Relaxed structures from a DFT study of self-trapped holes (a peroxide at charge +2) in amorphous In-Zn oxide (In:Zn = 2:1)

They can include metastable forms and reference structures, such as a clean host or a free molecule. Learned potentials proposed many of the starting structures, and made any amorphous part.

A periodic cell (In48O96Zn24, charge +1, net moment 1 μB), relaxed in HSE06:
168
Lattice="13.0828 0 0 0 13.0828 0 0 0 13.0828" pbc="T T T"
In 8.312 7.702 0.018
Zn 9.68 3.728 0.178
O 5.015 11.392 0.269
O 10.504 1.909 0.447
O 6.071 7.967 0.412
O 0.327 2.924 0.587
O 0.064 7.898 0.596
O 5.437 1.185 0.655
O 3.216 8.917 0.817
O 3.046 3.243 0.866
O 11.02 5.023 0.925
O 8.148 9.69 0.926
O 8.068 12.967 0.854
O 0.394 11.077 1.034
O 2.31 0.135 1.112
O 8.108 2.989 1.186
O 10.312 7.85 1.162
In 6.116 9.963 1.169
O 10.692 10.792 1.166
O 5.382 5.308 1.267
Zn 4.247 12.864 1.448
Zn 1.78 1.928 1.629
O 8.026 6.293 1.634
O 1.186 5.343 1.869
In 3.362 5.119 2.006
In 7 1.204 2.061
In 12.629 4.094 2.188
In 7.062 4.405 2.189
Zn 10.161 1.624 2.346
Zn 1.799 11.753 2.349
Zn 0.33 7.159 2.385
In 5.874 7.154 2.375
In 10.048 6.213 2.485
In 9.696 9.445 2.454
In 12.012 11.526 2.5
O 3.449 10.897 2.719
O 3.889 6.949 3.033
In 3.055 8.84 2.999
O 11.202 3.057 3.136
O 6.085 9.177 3.097
O 5.105 0.091 3.24
O 11.143 0.126 3.332
O 0.997 2.19 3.419
O 12.076 6.024 3.42
O 6.308 2.746 3.464
O 1.076 8.522 3.507
O 8.61 1.142 3.616
O 3.656 3.938 3.724
O 8.661 10.841 3.676
O 0.514 11.957 3.811
O 9.094 4.874 3.862
O 6.384 5.718 3.852
O 9.234 7.873 3.948
O 11.395 9.893 3.861
Zn 4.708 1.612 4.379
In 4.51 11.433 4.374
In 12.881 0.83 4.461
Zn 0.231 9.933 4.483
In 9.513 12.491 4.538
Zn 2.176 3.128 4.672
In 7.349 9.701 4.781
In 10.429 3.664 4.927
In 8.037 6.385 4.86
In 4.947 4.772 5.03
In 7.515 2.213 5.121
O 3.667 9.355 5.061
In 12.931 6.11 5.321
Zn 10.489 8.83 5.282
O 11.542 1.985 5.651
O 6.068 11.057 5.658
O 1.136 4.313 5.79
O 6.705 7.911 5.778
O 3.179 12.023 5.806
O 3.472 2.137 5.868
O 5.977 1.163 5.956
O 6.381 3.885 6.244
In 4.64 7.944 6.217
O 11.575 4.763 6.285
O 11.572 7.63 6.336
O 10.898 12.222 6.285
O 8.419 12.938 6.32
O 9.053 2.835 6.356
O 4.049 5.992 6.397
O 8.92 9.557 6.366
O 0.534 10.283 6.364
O 0.632 0.706 6.455
O 1.202 7.019 6.526
O 8.653 6.059 6.771
In 2.617 10.28 6.802
In 12.866 3.07 6.936
In 2.651 0.498 6.997
Zn 12.738 11.995 6.972
In 6.335 12.54 7.088
In 10.176 1.072 7.151
Zn 0.065 8.477 7.214
In 2.241 5.443 7.441
In 5.205 2.474 7.53
In 8.091 8.012 7.558
In 9.278 11.296 7.607
In 7.985 4.259 7.757
In 10.812 6.123 7.762
O 3.682 8.809 7.801
O 4.603 0.422 8.127
O 11.602 2.046 8.386
O 3.894 3.836 8.478
O 0.979 3.868 8.476
O 2.464 11.539 8.513
O 7.001 2.616 8.641
O 7.289 11.498 8.617
O 6.496 8.399 8.745
O 9.897 4.452 8.77
O 9.516 7.306 8.917
O 0.673 8.999 8.925
O 9.704 13.011 8.872
O 12.643 12.177 8.962
O 1.97 1.071 9.086
O 12.426 6.132 9.064
O 10.187 10.158 9.069
Zn 2.408 2.888 9.37
O 2.566 6.322 9.386
In 13.014 1.06 9.611
O 7.355 5.222 9.665
In 3.699 8.185 9.755
Zn 10.573 3.028 9.902
In 1.025 10.767 9.863
In 3.513 12.787 9.872
Zn 12.963 4.528 10.006
Zn 6.796 7.014 10.14
In 6.711 10.034 10.137
In 0.608 7.364 10.21
Zn 8.221 12.912 10.176
In 4.074 4.954 10.284
In 10.97 11.637 10.311
Zn 9.206 5.465 10.369
In 10.032 8.527 10.473
O 4.69 9.861 10.601
In 7.185 3.18 10.653
O 12.329 2.807 10.776
O 4.958 6.767 10.808
O 7.83 8.421 11.128
O 2.7 3.55 11.173
O 2.166 8.589 11.219
O 4.51 0.72 11.276
O 7.471 1.245 11.321
O 9.232 3.577 11.312
O 12.025 8.186 11.288
O 2.392 11.618 11.348
O 12.752 11.147 11.438
O 5.438 3.861 11.496
O 7.305 11.53 11.455
O 9.865 12.797 11.597
O 0.007 0.439 11.69
O 0.238 5.618 11.668
O 9.725 6.632 11.799
O 10.247 10.06 11.824
Zn 6.125 13.012 12.222
In 3.555 10.172 12.311
In 4.282 2.43 12.461
Zn 8.943 1.158 12.622
Zn 12.138 1.966 12.566
In 11.661 6.61 12.71
Zn 1.145 12.316 12.734
In 1.589 4.427 12.767
Zn 4.891 6.525 12.774
In 12.116 9.725 12.91
In 8.973 11.344 12.898
O 2.999 6.031 13.024
Zn 1.956 7.701 13.037
